Relaxed surfaces of V2O5 (Pnma)

Miller indices refer to the conventional cell with roughly a = 8.0 Å, b = 6.4 Å, c = 7.4 Å. A slab's termination, or an adsorbate's site, needn't be the most stable one. Unless it was free, the lattice is the bulk crystal's, which may come from another functional.

A (100) slab (20 O and 8 V atoms), relaxed in r2SCAN+U with the first 14 atoms held:
28
Lattice="6.4598 0 0 0 7.515 0 0 0 23.3725" pbc="T T F"
O 4.845 7.348 8.755
V 4.845 5.515 9.046
O 1.615 1.228 9.334
V 1.615 4.648 9.486
O 0.203 5.617 9.453
O 3.026 5.617 9.453
O 4.845 3.839 10.004
O 1.615 3.676 10.867
O 3.433 1.897 11.418
O 6.256 1.897 11.418
V 4.845 2.867 11.385
O 4.845 6.287 11.537
V 1.615 2 11.825
O 1.615 0.167 12.116
O 4.841 7.159 6.097
O 0.041 1.482 7.14
O 3.191 1.487 7.141
V 4.844 0.701 7.252
O 4.846 4.897 7.613
V 1.614 1.839 7.87
O 1.609 3.606 8.095
O 4.851 3.909 12.776
V 4.845 5.676 13.001
O 1.614 2.618 13.258
V 1.616 6.815 13.62
O 3.267 6.027 13.729
O 6.418 6.034 13.731
O 1.619 0.356 14.775

A (100) slab with H added as an adsorbate (1 H, 20 O and 8 V atoms, net moment 1 μB), relaxed in r2SCAN+U with the first 7 atoms held:
29
Lattice="6.4598 0 0 0 7.515 0 0 0 23.3725" pbc="T T F"
O 4.841 7.159 6.097
O 0.041 1.482 7.14
O 3.191 1.487 7.142
V 4.844 0.701 7.252
O 4.846 4.897 7.614
V 1.614 1.839 7.87
O 1.609 3.606 8.096
O 4.843 7.303 8.708
V 4.847 5.481 9.062
O 1.618 1.239 9.358
V 1.616 4.66 9.504
O 0.214 5.617 9.464
O 3.015 5.619 9.471
O 4.845 3.743 9.951
O 1.607 3.655 10.844
O 3.477 1.704 11.249
O 6.214 1.682 11.236
V 4.848 2.681 11.26
O 4.855 6.112 11.525
V 1.604 1.839 11.595
O 1.627 0.006 12.154
O 4.859 3.715 12.702
V 4.859 5.462 12.975
O 1.614 2.397 13.215
V 1.63 6.651 13.593
O 3.272 5.838 13.71
O 6.446 5.843 13.708
H 1.625 1.722 13.964
O 1.635 0.293 14.707

A (100) slab with H added as an adsorbate (1 H, 20 O and 8 V atoms, net moment 1 μB), relaxed in r2SCAN+U with the first 7 atoms held:
29
Lattice="6.4598 0 0 0 7.515 0 0 0 23.3725" pbc="T T F"
O 4.841 7.159 6.097
O 0.041 1.482 7.14
O 3.191 1.487 7.142
V 4.844 0.701 7.252
O 4.846 4.897 7.614
V 1.614 1.839 7.87
O 1.609 3.606 8.096
O 4.875 7.3 8.725
V 4.818 5.492 9.054
O 1.597 1.208 9.329
O 2.979 5.667 9.424
V 1.628 4.63 9.523
O 0.124 5.471 9.632
O 4.665 3.725 9.972
O 1.84 3.611 10.813
O 3.489 1.487 11.448
V 4.728 2.825 11.373
H 3.807 0.548 11.498
O 6.168 2.035 11.459
O 4.51 6.492 11.754
V 1.577 1.95 11.922
O 1.402 0.105 12.409
O 4.581 3.904 12.717
V 4.558 5.652 13.132
O 1.677 2.657 13.316
O 3.044 5.938 13.946
O 6.108 5.957 13.89
V 1.346 6.737 13.855
O 1.335 0.258 15.03

A (100) slab with H added as an adsorbate (1 H, 20 O and 8 V atoms, net moment 1 μB), relaxed in r2SCAN+U with the first 7 atoms held:
29
Lattice="6.4598 0 0 0 7.515 0 0 0 23.3725" pbc="T T F"
O 4.841 7.159 6.097
O 0.041 1.482 7.14
O 3.191 1.487 7.142
V 4.844 0.701 7.252
O 4.846 4.897 7.614
V 1.614 1.839 7.87
O 1.609 3.606 8.096
O 4.849 7.302 8.717
V 4.843 5.499 9.057
O 1.613 1.215 9.333
V 1.617 4.637 9.513
O 0.196 5.577 9.496
O 3.016 5.603 9.467
O 4.824 3.75 10.014
O 1.641 3.627 10.84
O 3.446 1.783 11.408
O 6.259 1.838 11.428
V 4.838 2.774 11.368
O 4.814 6.219 11.532
V 1.631 1.882 11.83
O 1.579 0.102 12.191
O 4.819 3.837 12.757
V 4.817 5.608 12.998
O 1.653 2.523 13.271
O 6.391 5.974 13.741
V 1.588 6.738 13.705
O 3.26 5.992 13.759
H 1.629 1.255 14.887
O 1.583 0.307 15.092

A (100) slab with H added as an adsorbate (1 H, 20 O and 8 V atoms, net moment 1 μB), relaxed in r2SCAN+U with the first 7 atoms held:
29
Lattice="6.4598 0 0 0 7.515 0 0 0 23.3725" pbc="T T F"
O 4.841 7.159 6.097
O 0.041 1.482 7.14
O 3.191 1.487 7.142
V 4.844 0.701 7.252
O 4.846 4.897 7.614
V 1.614 1.839 7.87
O 1.609 3.606 8.096
O 4.845 7.312 8.716
V 4.85 5.486 9.059
O 1.617 1.206 9.335
V 1.616 4.697 9.466
O 0.222 5.681 9.472
O 3.014 5.679 9.49
O 4.861 3.838 10.03
O 1.606 3.776 10.851
O 3.483 1.791 11.329
O 6.211 1.762 11.341
V 4.856 2.742 11.337
H 1.751 7.033 11.372
O 4.855 6.189 11.739
V 1.615 2.064 11.788
O 1.66 0.011 12.204
O 4.862 3.765 12.819
V 4.867 5.465 13.145
O 1.611 2.588 13.269
V 1.641 6.601 13.784
O 0.035 5.807 13.863
O 3.249 5.814 13.886
O 1.627 0.194 14.879

A (100) slab with H added as an adsorbate (1 H, 20 O and 8 V atoms, net moment 1 μB), relaxed in r2SCAN+U with the first 7 atoms held:
29
Lattice="6.4598 0 0 0 7.515 0 0 0 23.3725" pbc="T T F"
O 4.841 7.159 6.097
O 0.041 1.482 7.14
O 3.191 1.487 7.142
V 4.844 0.701 7.252
O 4.846 4.897 7.614
V 1.614 1.839 7.87
O 1.609 3.606 8.096
O 4.837 7.312 8.716
V 4.865 5.484 9.059
O 1.626 1.213 9.339
O 0.243 5.699 9.43
V 1.62 4.697 9.468
O 3.035 5.661 9.536
O 4.92 3.837 10.026
O 1.563 3.764 10.843
O 6.224 1.719 11.342
O 3.506 1.812 11.295
V 4.895 2.736 11.328
H 2.117 7.028 11.398
O 4.916 6.183 11.736
V 1.63 2.035 11.752
O 1.772 7.504 12.175
O 4.915 3.755 12.812
V 4.943 5.455 13.142
O 1.623 2.549 13.235
O 0.111 5.794 13.846
V 1.721 6.597 13.769
O 3.328 5.816 13.889
O 1.679 0.195 14.858

A (100) slab with H added as an adsorbate (1 H, 20 O and 8 V atoms, net moment 1 μB), relaxed in r2SCAN+U with the first 7 atoms held:
29
Lattice="6.4598 0 0 0 7.515 0 0 0 23.3725" pbc="T T F"
O 4.841 7.159 6.097
O 0.041 1.482 7.14
O 3.191 1.487 7.142
V 4.844 0.701 7.252
O 4.846 4.897 7.614
V 1.614 1.839 7.87
O 1.609 3.606 8.096
O 4.834 7.303 8.709
V 4.844 5.485 9.061
O 1.624 1.224 9.354
V 1.609 4.65 9.516
O 0.197 5.606 9.465
O 3.02 5.599 9.487
O 4.833 3.713 9.948
O 1.583 3.64 10.836
O 6.234 1.653 11.213
O 3.461 1.711 11.259
V 4.838 2.665 11.252
O 4.859 6.099 11.532
V 1.561 1.771 11.56
O 1.647 7.477 12.164
O 4.87 3.683 12.684
V 4.867 5.438 12.979
O 1.634 2.433 13.183
V 1.641 6.612 13.618
O 3.295 5.8 13.721
O 6.441 5.823 13.722
H 1.707 1.785 13.919
O 1.667 0.21 14.757

A (100) slab with H added as an adsorbate (1 H, 20 O and 8 V atoms, net moment 1 μB), relaxed in r2SCAN+U with the first 7 atoms held:
29
Lattice="6.4598 0 0 0 7.515 0 0 0 23.3725" pbc="T T F"
O 4.841 7.159 6.097
O 0.041 1.482 7.14
O 3.191 1.487 7.142
V 4.844 0.701 7.252
O 4.846 4.897 7.614
V 1.614 1.839 7.87
O 1.609 3.606 8.096
O 4.843 7.305 8.712
V 4.844 5.482 9.058
O 1.614 1.235 9.35
V 1.613 4.674 9.491
O 0.21 5.637 9.472
O 3.015 5.637 9.466
O 4.841 3.783 10
O 1.616 3.699 10.848
O 3.49 1.717 11.314
O 6.197 1.72 11.314
V 4.842 2.704 11.303
O 4.84 6.15 11.626
V 1.614 1.939 11.695
O 1.611 7.469 12.241
O 4.841 3.761 12.768
V 4.841 5.473 13.053
O 1.614 2.417 13.228
V 1.611 6.645 13.637
O 0.006 5.837 13.787
O 3.215 5.838 13.787
H 1.612 1.311 14.392
O 1.61 0.39 14.8

A (100) slab (20 O and 8 V atoms), relaxed in r2SCAN+U with the first 7 atoms held:
28
Lattice="6.4598 0 0 0 7.515 0 0 0 23.3725" pbc="T T F"
O 4.841 7.159 6.097
O 0.041 1.482 7.14
O 3.191 1.487 7.142
V 4.844 0.701 7.252
O 4.846 4.897 7.614
V 1.614 1.839 7.87
O 1.609 3.606 8.096
O 4.842 7.302 8.718
V 4.845 5.498 9.056
O 1.615 1.213 9.331
V 1.612 4.647 9.506
O 0.203 5.605 9.486
O 3.027 5.598 9.487
O 4.849 3.768 10.036
O 1.609 3.636 10.828
O 3.436 1.821 11.421
O 6.252 1.815 11.423
V 4.846 2.775 11.38
O 4.846 6.243 11.629
V 1.615 1.922 11.851
O 1.617 0.148 12.304
O 4.848 3.828 12.778
V 4.846 5.582 13.07
O 1.614 2.616 13.248
O 3.268 5.938 13.815
O 6.423 5.94 13.816
V 1.616 6.732 13.767
O 1.617 0.243 14.95
